Relaxed surfaces of PdIrGaGeTe2 (P21/c)

Miller indices refer to the conventional cell with roughly a = 13.1 Å, b = 6.4 Å, c = 6.5 Å, beta = 116.8°. A slab's termination, or an adsorbate's site, needn't be the most stable one. Unless it was free, the lattice is the bulk crystal's, which may come from another functional.

A (100) slab (4 Ga, 4 Ge, 4 Ir, 4 Pd and 8 Te atoms), relaxed in r2SCAN+rVV10:
24
Lattice="6.4176 0 0 0 6.5364 0 0 0 24.1922" pbc="T T F"
Te 3.693 1.758 6.973
Te 5.933 5.027 6.973
Pd 6.375 0.861 7.99
Pd 3.252 4.13 7.99
Ga 0.927 3.247 8.353
Ga 2.282 6.515 8.353
Ge 5.431 0.128 10.084
Ge 4.196 3.397 10.084
Ir 6.36 2.361 10.485
Ir 3.267 5.63 10.485
Te 2.417 1.57 11.132
Te 0.792 4.838 11.132
Te 5.625 2.314 13.06
Te 4.001 5.582 13.06
Ir 3.151 1.522 13.707
Ir 0.058 4.79 13.707
Ge 0.987 0.487 14.108
Ge 2.222 3.755 14.108
Ga 4.136 0.637 15.839
Ga 5.49 3.905 15.839
Pd 3.166 3.022 16.203
Pd 0.043 6.291 16.203
Te 0.485 2.125 17.219
Te 2.724 5.393 17.219

A (100) slab with CO added as an adsorbate (1 C, 4 Ga, 4 Ge, 4 Ir, 1 O, 4 Pd and 8 Te atoms), relaxed in r2SCAN+rVV10 with the first 12 atoms held:
26
Lattice="6.4176 0 0 0 6.5364 0 0 0 24.1922" pbc="T T F"
Te 3.693 1.758 5.723
Te 5.933 5.027 5.723
Pd 6.375 0.861 6.74
Pd 3.252 4.13 6.74
Ga 0.927 3.247 7.103
Ga 2.282 6.515 7.103
Ge 5.431 0.128 8.834
Ge 4.196 3.397 8.834
Ir 6.36 2.361 9.235
Ir 3.267 5.63 9.235
Te 2.417 1.57 9.882
Te 0.792 4.838 9.882
Te 5.63 2.3 11.804
Te 3.993 5.557 11.812
Ir 3.159 1.512 12.454
Ir 0.061 4.773 12.456
Ge 0.992 0.476 12.838
Ge 2.227 3.736 12.922
Ga 4.137 0.562 14.546
Ga 5.538 3.862 14.582
Pd 0.054 6.268 14.94
Pd 3.188 2.917 15.062
Te 0.575 2.103 15.91
Te 2.602 5.408 15.906
C 3.744 2.308 16.868
O 3.883 2.15 17.985

A (100) slab with CO added as an adsorbate (1 C, 4 Ga, 4 Ge, 4 Ir, 1 O, 4 Pd and 8 Te atoms), relaxed in r2SCAN+rVV10 with the first 12 atoms held:
26
Lattice="6.4176 0 0 0 6.5364 0 0 0 24.1922" pbc="T T F"
Te 3.693 1.758 5.723
Te 5.933 5.027 5.723
Pd 6.375 0.861 6.74
Pd 3.252 4.13 6.74
Ga 0.927 3.247 7.103
Ga 2.282 6.515 7.103
Ge 5.431 0.128 8.834
Ge 4.196 3.397 8.834
Ir 6.36 2.361 9.235
Ir 3.267 5.63 9.235
Te 2.417 1.57 9.882
Te 0.792 4.838 9.882
Te 5.635 2.292 11.813
Te 4.003 5.56 11.815
Ir 3.129 1.504 12.448
Ir 0.063 4.765 12.476
Ge 2.215 3.727 12.824
Ge 0.971 0.467 12.918
Ga 3.962 0.762 14.599
Ga 5.577 3.895 14.632
Pd 6.212 6.356 14.914
Pd 3.147 3.101 14.976
Te 0.569 2.132 15.989
Te 3.798 5.316 16.302
O 3.644 2.307 18.487
C 4.397 1.521 18.785

A (100) slab (4 Ga, 4 Ge, 4 Ir, 4 Pd and 8 Te atoms), relaxed in HSE06+D4 with the first 12 atoms held:
24
Lattice="6.4176 0 0 0 6.5364 0 0 0 24.1922" pbc="T T F"
Te 3.693 1.758 5.723
Te 5.933 5.027 5.723
Pd 6.375 0.861 6.74
Pd 3.252 4.13 6.74
Ga 0.927 3.247 7.103
Ga 2.282 6.515 7.103
Ge 5.431 0.128 8.834
Ge 4.196 3.397 8.834
Ir 6.36 2.361 9.235
Ir 3.267 5.63 9.235
Te 2.417 1.57 9.882
Te 0.792 4.838 9.882
Te 5.619 2.31 11.772
Te 4.007 5.578 11.772
Ir 3.159 1.515 12.403
Ir 0.05 4.783 12.403
Ge 0.996 0.477 12.797
Ge 2.213 3.745 12.797
Ga 4.198 0.615 14.499
Ga 5.428 3.883 14.499
Pd 3.133 2.977 14.889
Pd 0.076 6.245 14.889
Te 0.448 2.098 15.835
Te 2.761 5.366 15.835

A (100) slab with CO added as an adsorbate (1 C, 4 Ga, 4 Ge, 4 Ir, 1 O, 4 Pd and 8 Te atoms), relaxed in HSE06+D4 with the first 12 atoms held:
26
Lattice="6.4176 0 0 0 6.5364 0 0 0 24.1922" pbc="T T F"
Te 3.693 1.758 5.723
Te 5.933 5.027 5.723
Pd 6.375 0.861 6.74
Pd 3.252 4.13 6.74
Ga 0.927 3.247 7.103
Ga 2.282 6.515 7.103
Ge 5.431 0.128 8.834
Ge 4.196 3.397 8.834
Ir 6.36 2.361 9.235
Ir 3.267 5.63 9.235
Te 2.417 1.57 9.882
Te 0.792 4.838 9.882
Te 5.62 2.297 11.767
Te 4.003 5.557 11.774
Ir 3.168 1.509 12.403
Ir 0.054 4.77 12.4
Ge 1.003 0.466 12.777
Ge 2.218 3.73 12.863
Ga 4.176 0.544 14.461
Ga 5.484 3.834 14.492
Pd 0.063 6.224 14.876
Pd 3.171 2.884 14.981
Te 0.58 2.078 15.759
Te 2.612 5.371 15.758
C 3.741 2.254 16.783
O 3.875 2.086 17.892
